Relaxed crystal structures

Mg2RhB6 (Pbam), relaxed in r2SCAN:
{"group": "Pbam", "cell": {"a": 8.834, "b": 11.069, "c": 3.43}, "sites": [["Mg", "4g", 0.0553, 0.128, 0], ["Mg", "4g", 0.1751, 0.4144, 0], ["Rh", "4g", 0.142, 0.6811, 0], ["B", "4h", 0.0189, 0.2884, 0.5], ["B", "4h", 0.0556, 0.565, 0.5], ["B", "4h", 0.0929, 0.9749, 0.5], ["B", "4h", 0.1306, 0.8194, 0.5], ["B", "4h", 0.2043, 0.2391, 0.5], ["B", "4h", 0.2447, 0.0792, 0.5]]}

Mg2RhBeB5 (Pbam), relaxed in r2SCAN:
{"group": "Pbam", "cell": {"a": 9.021, "b": 11.21, "c": 3.481}, "sites": [["Mg", "4g", 0.0572, 0.1299, 0], ["Mg", "4g", 0.1714, 0.4096, 0], ["Rh", "4g", 0.1403, 0.6774, 0], ["B", "4h", 0.0232, 0.2881, 0.5], ["B", "4h", 0.0388, 0.5679, 0.5], ["B", "4h", 0.0795, 0.9671, 0.5], ["B", "4h", 0.1329, 0.8202, 0.5], ["B", "4h", 0.2061, 0.2463, 0.5], ["Be", "4h", 0.2477, 0.0759, 0.5]]}

Mg2RhTe3 (P63/mmc), relaxed in r2SCAN:
{"group": "P6_3/mmc", "cell": {"a": 4.238, "c": 18.759}, "sites": [["Rh", "2a", 0, 0, 0], ["Mg", "4e", 0, 0, 0.1595], ["Te", "4f", "1/3", "2/3", 0.0687], ["Te", "2d", "1/3", "2/3", 0.75]]}

Mg4Rh2Te7 (P63/mmc), relaxed in r2SCAN:
{"group": "P6_3/mmc", "cell": {"a": 4.154, "c": 43.018}, "sites": [["Te", "4f", "1/3", "2/3", 0.0305], ["Rh", "4e", 0, 0, 0.0613], ["Te", "4f", "1/3", "2/3", 0.5901], ["Mg", "4e", 0, 0, 0.1297], ["Te", "4f", "1/3", "2/3", 0.1696], ["Mg", "4e", 0, 0, 0.2098], ["Te", "2d", "1/3", "2/3", 0.75]]}

Mg6Ni13Rh3Si7 (R3m), relaxed in r2SCAN:
{"group": "R3m", "cell": {"a": 8.02, "c": 19.736}, "sites": [["Mg", "9b", 0.1381, -0.1381, 0.0667], ["Mg", "9b", -0.1359, 0.1359, -0.0727], ["Ni", "3a", 0, 0, 0.1686], ["Ni", "3a", 0, 0, -0.1697], ["Rh", "9b", -0.2152, 0.2152, 0.0508], ["Ni", "9b", 0.2278, -0.2278, -0.0605], ["Ni", "3a", 0, 0, 0.3788], ["Ni", "3a", 0, 0, 0.6118], ["Ni", "9b", -0.157, 0.157, 0.5368], ["Ni", "9b", 0.1555, -0.1555, 0.461], ["Si", "3a", 0, 0, 0.4964], ["Si", "9b", 0.4965, 0.5035, -0.0044], ["Si", "9b", -0.1666, 0.1666, 0.1658]]}

Mg8Rh4BeB23 (Pm), relaxed in r2SCAN:
{"group": "Pm", "cell": {"a": 8.876, "b": 3.437, "c": 11.123, "beta": 89.4}, "sites": [["Mg", "1a", 0.0553, 0, 0.128], ["Mg", "1a", 0.9405, 0, 0.8729], ["Mg", "1a", 0.4447, 0, 0.6309], ["Mg", "1a", 0.5568, 0, 0.3754], ["Mg", "1a", 0.1789, 0, 0.4169], ["Mg", "1a", 0.8229, 0, 0.5872], ["Mg", "1a", 0.3257, 0, 0.9152], ["Mg", "1a", 0.6774, 0, 0.0898], ["Rh", "1a", 0.1398, 0, 0.6836], ["Rh", "1a", 0.8616, 0, 0.3229], ["Rh", "1a", 0.362, 0, 0.1806], ["Rh", "1a", 0.6398, 0, 0.8218], ["B", "1b", 0.0218, 0.5, 0.2891], ["B", "1b", 0.9779, 0.5, 0.7108], ["B", "1b", 0.4789, 0.5, 0.7911], ["B", "1b", 0.5242, 0.5, 0.2181], ["B", "1b", 0.057, 0.5, 0.5662], ["B", "1b", 0.9461, 0.5, 0.438], ["B", "1b", 0.4625, 0.5, 0.0728], ["B", "1b", 0.5531, 0.5, 0.9374], ["B", "1b", 0.0808, 0.5, 0.9719], ["B", "1b", 0.901, 0.5, 0.0264], ["B", "1b", 0.4094, 0.5, 0.4793], ["B", "1b", 0.5946, 0.5, 0.5289], ["B", "1b", 0.1274, 0.5, 0.8202], ["B", "1b", 0.8697, 0.5, 0.1842], ["B", "1b", 0.372, 0.5, 0.325], ["B", "1b", 0.6291, 0.5, 0.6836], ["B", "1b", 0.2083, 0.5, 0.2525], ["B", "1b", 0.7936, 0.5, 0.7621], ["B", "1b", 0.2934, 0.5, 0.7413], ["B", "1b", 0.7072, 0.5, 0.267], ["Be", "1b", 0.2452, 0.5, 0.0781], ["B", "1b", 0.7527, 0.5, 0.9213], ["B", "1b", 0.2567, 0.5, 0.5826], ["B", "1b", 0.7468, 0.5, 0.4248]]}

Mg2NiRhSb2 (P-4m2), relaxed in r2SCAN:
{"group": "P-4m2", "cell": {"a": 4.324, "c": 6.128}, "sites": [["Rh", "1a", 0, 0, 0], ["Ni", "1c", 0.5, 0.5, 0.5], ["Sb", "2g", 0, 0.5, 0.2608], ["Mg", "2g", 0, 0.5, 0.748]]}

Mg2NiRhAs2 (Pmn21), relaxed in r2SCAN:
{"group": "Pmn2_1", "cell": {"a": 4.05, "b": 6.493, "c": 7.158}, "sites": [["Mg", "2a", 0, 0.7632, 0.68], ["Mg", "2a", 0, 0.2594, 0.811], ["Rh", "2a", 0, 0.9033, 0.0629], ["Ni", "2a", 0, 0.4049, 0.4397], ["As", "2a", 0, 0.5184, 0.1151], ["As", "2a", 0, 0.0451, 0.3799]]}

Mg2NiRhAs2 (P-4m2), relaxed in r2SCAN:
{"group": "P-4m2", "cell": {"a": 4.109, "c": 5.893}, "sites": [["Rh", "1a", 0, 0, 0], ["Ni", "1c", 0.5, 0.5, 0.5], ["As", "2g", 0, 0.5, 0.262], ["Mg", "2g", 0, 0.5, 0.7403]]}

Mg6FeRh3B20 (Pm), relaxed in r2SCAN:
{"group": "Pm", "cell": {"a": 11.348, "b": 3.415, "c": 7.436, "beta": 78.06}, "sites": [["Mg", "1a", 0, 0, 0], ["Mg", "1a", 0.4994, 0, -0.0006], ["Mg", "1a", 0.2179, 0, 0.2381], ["Mg", "1a", 0.7194, 0, 0.2444], ["Mg", "1a", 0.7807, 0, 0.7561], ["Mg", "1a", 0.2813, 0, 0.755], ["Fe", "1a", 0.9472, 0, 0.3603], ["Rh", "1a", 0.4441, 0, 0.3553], ["Rh", "1a", 0.0501, 0, 0.6351], ["Rh", "1a", 0.5552, 0, 0.6451], ["B", "1b", 0.056, 0.5, 0.1975], ["B", "1b", 0.5586, 0.5, 0.1973], ["B", "1b", 0.9419, 0.5, 0.802], ["B", "1b", 0.4401, 0.5, 0.8007], ["B", "1b", 0.891, 0.5, 0.2066], ["B", "1b", 0.3882, 0.5, 0.2043], ["B", "1b", 0.1098, 0.5, 0.7934], ["B", "1b", 0.613, 0.5, 0.7934], ["B", "1b", 0.1731, 0.5, -0.0041], ["B", "1b", 0.6745, 0.5, -0.0039], ["B", "1b", 0.8259, 0.5, 0.0054], ["B", "1b", 0.3255, 0.5, 0.0021], ["B", "1b", 0.0697, 0.5, 0.4246], ["B", "1b", 0.5701, 0.5, 0.4228], ["B", "1b", 0.9288, 0.5, 0.5787], ["B", "1b", 0.4305, 0.5, 0.5754], ["B", "1b", 0.8239, 0.5, 0.4451], ["B", "1b", 0.3209, 0.5, 0.4478], ["B", "1b", 0.1774, 0.5, 0.5535], ["B", "1b", 0.6795, 0.5, 0.5496]]}

Mg2RhCuSb2 (P-4m2), relaxed in r2SCAN:
{"group": "P-4m2", "cell": {"a": 4.365, "c": 6.229}, "sites": [["Rh", "1a", 0, 0, 0], ["Cu", "1c", 0.5, 0.5, 0.5], ["Sb", "2g", 0, 0.5, 0.2494], ["Mg", "2g", 0, 0.5, 0.7519]]}
